Relaxed surfaces of Li3Cu4Te4 (P4mm)

Miller indices refer to the conventional cell with roughly a = 5.9 Å, c = 6.5 Å. A slab's termination, or an adsorbate's site, needn't be the most stable one. Unless it was free, the lattice is the bulk crystal's, which may come from another functional.

A (001) slab (8 Cu, 6 Li and 8 Te atoms), relaxed in r2SCAN with the first 11 atoms held:
22
Lattice="5.8763 0 0 0 5.8763 0 0 0 24.6823" pbc="T T F"
Te 2.938 2.938 6.021
Li 2.938 0 6.076
Li 0 2.938 6.076
Te 0 0 6.321
Cu 1.605 1.605 7.909
Cu 4.272 1.605 7.909
Cu 1.605 4.272 7.909
Cu 4.272 4.272 7.909
Te 2.938 0 9.474
Te 0 2.938 9.474
Li 0 0 9.851
Li 2.938 0 12.354
Li 0 2.938 12.354
Te 2.938 2.938 12.475
Te 0 0 12.785
Cu 1.616 1.616 14.332
Cu 4.26 1.616 14.332
Cu 1.616 4.26 14.332
Cu 4.26 4.26 14.332
Te 2.938 0 15.927
Te 0 2.938 15.927
Li 0 0 15.98

A (001) slab with H added as an adsorbate (16 Cu, 1 H, 12 Li and 16 Te atoms), relaxed in r2SCAN with the first 22 atoms held:
45
Lattice="5.8763 5.8763 0 -5.8763 5.8763 0 0 0 24.6823" pbc="T T F"
Li 0 0 6.169
Te 0 2.938 6.231
Te -2.938 5.876 6.231
Li 0 5.876 6.169
Te 2.938 5.876 6.231
Te 0 8.814 6.231
Cu -1.611 1.611 7.828
Cu 1.611 1.611 7.828
Cu -4.266 4.266 7.828
Cu -1.611 4.266 7.828
Cu 1.611 4.266 7.828
Cu 4.266 4.266 7.828
Cu -1.611 7.487 7.828
Cu 1.611 7.487 7.828
Te 0 0 9.378
Te 0 5.876 9.378
Te -2.938 2.938 9.672
Te 2.938 2.938 9.672
Li 0 2.938 9.851
Li -2.938 5.876 9.851
Li 2.938 5.876 9.851
Li 0 8.814 9.851
Li 0 5.876 12.216
Li 0 0 12.318
Te 0 2.929 12.765
Te -2.947 5.876 12.765
Te 2.947 5.876 12.765
Te 0 8.823 12.765
Cu -2.034 2.034 14.014
Cu 2.034 2.034 14.014
Cu -3.842 3.842 14.014
Cu 3.842 3.842 14.014
Cu -1.386 4.49 14.406
Cu 1.386 4.49 14.406
Cu -1.386 7.262 14.406
Cu 1.386 7.262 14.406
Li 0 2.756 16.028
Li -3.12 5.876 16.028
Li 3.12 5.876 16.028
Li 0 8.996 16.028
Te 0 5.876 16.161
Te -2.938 2.938 16.267
Te 2.938 2.938 16.267
Te 0 0 16.48
H 0 0 18.144

A (001) slab with H added as an adsorbate (16 Cu, 1 H, 12 Li and 16 Te atoms), relaxed in r2SCAN with the first 22 atoms held:
45
Lattice="5.8763 5.8763 0 -5.8763 5.8763 0 0 0 24.6823" pbc="T T F"
Te -2.938 2.938 6.021
Te 2.938 2.938 6.021
Li 0 2.938 6.076
Li -2.938 5.876 6.076
Li 2.938 5.876 6.076
Li 0 8.814 6.076
Te 0 0 6.321
Te 0 5.876 6.321
Cu -1.605 1.605 7.909
Cu 1.605 1.605 7.909
Cu -4.272 4.272 7.909
Cu -1.605 4.272 7.909
Cu 1.605 4.272 7.909
Cu 4.272 4.272 7.909
Cu -1.605 7.481 7.909
Cu 1.605 7.481 7.909
Te 0 2.938 9.474
Te -2.938 5.876 9.474
Te 2.938 5.876 9.474
Te 0 8.814 9.474
Li 0 0 9.851
Li 0 5.876 9.851
Li 0.032 2.924 12.341
Li -2.938 5.909 12.289
Li -0.032 8.8 12.341
Li 2.938 5.857 12.416
Te -2.938 2.955 12.48
Te -2.938 8.805 12.505
Te -5.864 5.881 12.83
Te -0.012 5.881 12.83
Cu -1.542 4.248 14.301
Cu 1.542 10.124 14.301
Cu -1.616 1.63 14.36
Cu 1.633 4.219 14.39
Cu -4.274 7.468 14.366
Cu -1.602 7.468 14.366
Cu 1.616 7.506 14.36
Cu -1.633 10.095 14.39
H -2.938 4.382 15.335
Te -0.009 2.956 15.993
Li 0.048 5.896 16.038
Te 2.938 5.888 15.95
Li 5.828 5.896 16.038
Te 0.009 8.832 15.993
Te -2.938 6.047 16.14

A (001) slab (16 Cu, 12 Li and 16 Te atoms), relaxed in r2SCAN with the first 22 atoms held:
44
Lattice="5.8763 5.8763 0 -5.8763 5.8763 0 0 0 24.6823" pbc="T T F"
Li 0 0 6.169
Te 0 2.938 6.231
Te -2.938 5.876 6.231
Li 0 5.876 6.169
Te 2.938 5.876 6.231
Te 0 8.814 6.231
Cu -1.611 1.611 7.828
Cu 1.611 1.611 7.828
Cu -4.266 4.266 7.828
Cu -1.611 4.266 7.828
Cu 1.611 4.266 7.828
Cu 4.266 4.266 7.828
Cu -1.611 7.487 7.828
Cu 1.611 7.487 7.828
Te 0 0 9.378
Te 0 5.876 9.378
Te -2.938 2.938 9.672
Te 2.938 2.938 9.672
Li 0 2.938 9.851
Li -2.938 5.876 9.851
Li 2.938 5.876 9.851
Li 0 8.814 9.851
Li 0 5.876 12.229
Te 0 2.989 12.752
Te -2.888 5.876 12.752
Te 2.888 5.876 12.752
Te 0 8.764 12.752
Li 0 0 12.978
Cu -1.973 1.973 14.058
Cu 1.973 1.973 14.058
Cu -3.904 3.904 14.058
Cu 3.904 3.904 14.058
Cu -1.41 4.466 14.448
Cu 1.41 4.466 14.448
Cu -1.41 7.287 14.448
Cu 1.41 7.287 14.448
Te 0 0 15.796
Li 0 2.678 16.087
Li -3.198 5.876 16.087
Li 3.198 5.876 16.087
Li 0 9.074 16.087
Te 0 5.876 16.172
Te -2.938 2.938 16.266
Te 2.938 2.938 16.266
